Relaxed crystal structures

CsRbNi2F6 (Fm-3m), relaxed in r2SCAN+U:
{"group": "Fm-3m", "cell": {"a": 8.276}, "sites": [["Rb", "4a", 0, 0, 0], ["Cs", "4b", 0.5, 0.5, 0.5], ["Ni", "8c", 0.25, 0.25, 0.25], ["F", "24d", 0, 0.25, 0.25]]}

Rb2NiScF6 (I4/mmm), relaxed in r2SCAN+U:
{"group": "I4/mmm", "cell": {"a": 5.737, "c": 9.745}, "sites": [["Rb", "4d", 0, 0.5, 0.25], ["Sc", "2a", 0, 0, 0], ["Ni", "2b", 0, 0, 0.5], ["F", "4e", 0, 0, 0.2049], ["F", "8h", 0.2491, 0.2491, 0]]}

Rb2CuScF6 (I4/mmm), no spin, relaxed in r2SCAN+U:
{"group": "I4/mmm", "cell": {"a": 5.926, "c": 8.793}, "sites": [["Rb", "4d", 0, 0.5, 0.25], ["Sc", "2a", 0, 0, 0], ["Cu", "2b", 0, 0, 0.5], ["F", "4e", 0, 0, 0.2288], ["F", "8h", 0.2413, 0.2413, 0]]}

Rb2CaNiF6 (P4/mmm), relaxed in r2SCAN+U:
{"group": "P4/mmm", "cell": {"a": 4.3, "c": 8.444}, "sites": [["Rb", "2h", 0.5, 0.5, 0.2353], ["Ni", "1a", 0, 0, 0], ["Ca", "1b", 0, 0, 0.5], ["F", "2f", 0, 0.5, 0], ["F", "2e", 0, 0.5, 0.5], ["F", "2g", 0, 0, 0.231]]}

RbNiZrF7 (Amm2), relaxed in r2SCAN+U:
{"group": "Amm2", "cell": {"a": 4.084, "b": 6.481, "c": 11.103}, "sites": [["Rb", "2a", 0, 0, 0], ["Zr", "2b", 0.5, 0, 0.3174], ["Ni", "2b", 0.5, 0, 0.6832], ["F", "2b", 0.5, 0, 0.5022], ["F", "4e", 0.5, 0.3009, 0.3678], ["F", "4e", 0.5, 0.1865, 0.1632], ["F", "2a", 0, 0, 0.3112], ["F", "2a", 0, 0, 0.6975]]}

Rb2HgNiF6 (P4/mmm), relaxed in r2SCAN+U:
{"group": "P4/mmm", "cell": {"a": 4.329, "c": 8.69}, "sites": [["Rb", "2h", 0.5, 0.5, 0.2302], ["Ni", "1a", 0, 0, 0], ["Hg", "1b", 0, 0, 0.5], ["F", "2f", 0, 0.5, 0], ["F", "2e", 0, 0.5, 0.5], ["F", "2g", 0, 0, 0.2233]]}

CsRbNi2F6 (P4/mmm), relaxed in r2SCAN+U:
{"group": "P4/mmm", "cell": {"a": 5.851, "c": 4.127}, "sites": [["Rb", "1a", 0, 0, 0], ["Cs", "1c", 0.5, 0.5, 0], ["Ni", "2e", 0, 0.5, 0.5], ["F", "2f", 0, 0.5, 0], ["F", "4k", 0.2428, 0.2428, 0.5]]}

CsRbNi2F6 (Fm-3m), relaxed in HSE06:
{"group": "Fm-3m", "cell": {"a": 8.303}, "sites": [["Rb", "4a", 0, 0, 0], ["Cs", "4b", 0.5, 0.5, 0.5], ["Ni", "8c", 0.25, 0.25, 0.25], ["F", "24d", 0, 0.25, 0.25]]}
